Relaxed structures: R-3m NaRhO2(0001) on P-3m1 ZrS2(0001)

4 cells of NaRhO2(0001) on 3 of ZrS2(0001), with [11-20] along [1-100]; the film is strained by +2.4% and +2.4% in the plane and −2.3% along its normal. The learned potential PET-MAD placed the film on the substrate, for up to three pairs of terminations. DFT then relaxed up to 6 Å on each side of the interface, with the rest of the substrate held and the rest of the film rigid, and the same atoms of each slab alone.

The interface (16 Na, 32 O, 16 Rh, 24 S and 12 Zr atoms), relaxed in r2SCAN+rVV10:
100
Lattice="0 6.3703 0 -5.5168 -3.1851 0 0 0 56" pbc="T T F"
S -1.84 1.054 7.042
S -3.679 4.239 7.042
S -0.001 4.239 7.042
Zr -3.682 -0.012 8.48
Zr -1.843 3.173 8.48
Zr -0.004 6.358 8.48
S -3.678 2.12 9.914
S 0 2.119 9.914
S -1.839 5.305 9.914
S -3.678 -2.123 12.836
S -1.839 1.062 12.836
S 0 4.247 12.836
Zr -3.678 0 14.277
Zr 0 0 14.277
Zr -1.839 3.185 14.277
S -1.839 -1.062 15.717
S -3.678 2.123 15.717
S 0 2.123 15.717
S -3.678 -2.123 18.692
S -1.839 1.062 18.692
S 0 4.247 18.692
Zr -3.678 0 20.133
Zr 0 0 20.133
Zr -1.839 3.185 20.133
S -1.839 -1.062 21.574
S -3.678 2.123 21.574
S 0 2.123 21.574
S -3.683 -2.118 24.491
S -1.844 1.091 24.493
S -0.006 4.25 24.492
Zr -3.663 0.002 25.906
Zr -0.025 0 25.902
Zr -1.847 3.222 25.939
S -1.843 -1.041 27.427
S -3.688 2.135 27.409
S -0.004 2.135 27.413
Na -4.612 -2.6 29.579
Na -4.668 0.59 29.578
O -3.731 -1.001 31.002
O -0.932 0.59 31.045
O -3.732 2.182 31.011
O -0.936 3.776 31.049
Rh -2.783 0.591 31.943
Rh -2.784 3.776 31.945
Rh -0.039 2.183 31.976
Rh -0.039 5.369 31.979
O -4.616 -2.593 32.944
O -1.886 -1.001 32.937
O -4.615 0.59 32.943
O -1.885 2.183 32.937
Na -3.71 -1.001 34.434
Na -0.953 0.592 34.433
Na -3.709 2.184 34.433
Na -0.952 3.777 34.433
O -2.791 0.593 35.93
O -0.032 2.185 35.93
O -2.791 3.778 35.93
O -0.032 5.37 35.93
Rh -4.63 -2.592 36.912
Rh -1.872 -1 36.912
Rh -4.63 0.593 36.912
Rh -1.872 2.185 36.912
O -3.71 -1 37.896
O -0.952 0.593 37.896
O -3.71 2.186 37.896
O -0.952 3.778 37.896
Na -2.791 0.593 39.38
Na -0.032 2.185 39.38
Na -2.791 3.778 39.38
Na -0.032 5.371 39.38
O -4.63 -2.593 40.865
O -1.871 -1 40.865
O -4.63 0.593 40.865
O -1.871 2.185 40.865
Rh -3.711 -1 41.847
Rh -0.952 0.593 41.847
Rh -3.711 2.185 41.847
Rh -0.952 3.778 41.847
O -2.791 0.593 42.831
O -0.033 2.186 42.831
O -2.791 3.778 42.831
O -0.033 5.371 42.831
Na -4.628 -2.593 44.3
Na -1.869 -1 44.302
Na -4.628 0.592 44.3
Na -1.869 2.186 44.302
O -3.73 -0.999 45.768
O -0.936 0.593 45.777
O -3.73 2.186 45.768
O -0.936 3.778 45.777
Rh -2.78 0.594 46.738
Rh -2.78 3.779 46.738
Rh -0.048 2.187 46.788
Rh -0.048 5.372 46.788
O -1.886 -1 47.723
O -1.886 2.185 47.723
O -4.615 -2.593 47.778
O -4.615 0.592 47.778
Na -3.678 -1.001 49.017
Na -3.678 2.184 49.017

The strained slab of R-3m NaRhO2(0001) alone (16 Na, 32 O and 16 Rh atoms), relaxed in r2SCAN+rVV10:
64
Lattice="0 6.3703 0 -5.5168 -3.1851 0 0 0 33.6" pbc="T T F"
Na -4.644 -2.588 7.168
Na -4.644 0.597 7.168
O -3.721 -0.995 8.394
O -0.946 0.598 8.427
O -3.721 2.19 8.394
O -0.946 3.783 8.427
Rh -2.779 0.597 9.373
Rh -0.045 2.19 9.4
Rh -2.779 3.783 9.373
Rh -0.045 5.375 9.4
O -4.621 -2.588 10.374
O -1.882 -0.995 10.368
O -4.621 0.597 10.374
O -1.882 2.19 10.368
Na -3.712 -0.995 11.857
Na -0.95 0.597 11.861
Na -3.712 2.19 11.857
Na -0.95 3.782 11.861
O -2.79 0.597 13.348
O -0.032 2.19 13.348
O -2.79 3.783 13.348
O -0.032 5.375 13.348
Rh -4.63 -2.587 14.331
Rh -1.871 -0.995 14.331
Rh -4.63 0.598 14.331
Rh -1.871 2.19 14.331
O -3.71 -0.995 15.314
O -0.952 0.598 15.314
O -3.71 2.19 15.314
O -0.952 3.783 15.314
Na -2.791 0.598 16.799
Na -0.032 2.19 16.799
Na -2.791 3.783 16.799
Na -0.032 5.375 16.799
O -4.629 -2.588 18.283
O -1.871 -0.995 18.283
O -4.629 0.597 18.283
O -1.871 2.19 18.283
Rh -3.71 -0.995 19.266
Rh -0.952 0.598 19.266
Rh -3.71 2.19 19.266
Rh -0.952 3.783 19.266
O -2.791 0.598 20.249
O -0.032 2.19 20.249
O -2.791 3.783 20.249
O -0.032 5.375 20.249
Na -4.627 -2.589 21.719
Na -1.869 -0.995 21.72
Na -4.627 0.596 21.719
Na -1.869 2.19 21.72
O -3.73 -0.994 23.187
O -0.936 0.598 23.196
O -3.73 2.191 23.187
O -0.936 3.783 23.196
Rh -2.78 0.599 24.157
Rh -0.047 2.192 24.207
Rh -2.78 3.784 24.157
Rh -0.047 5.377 24.207
O -1.886 -0.995 25.141
O -1.886 2.19 25.141
O -4.615 -2.588 25.197
O -4.615 0.597 25.197
Na -3.678 -0.996 26.436
Na -3.678 2.189 26.436
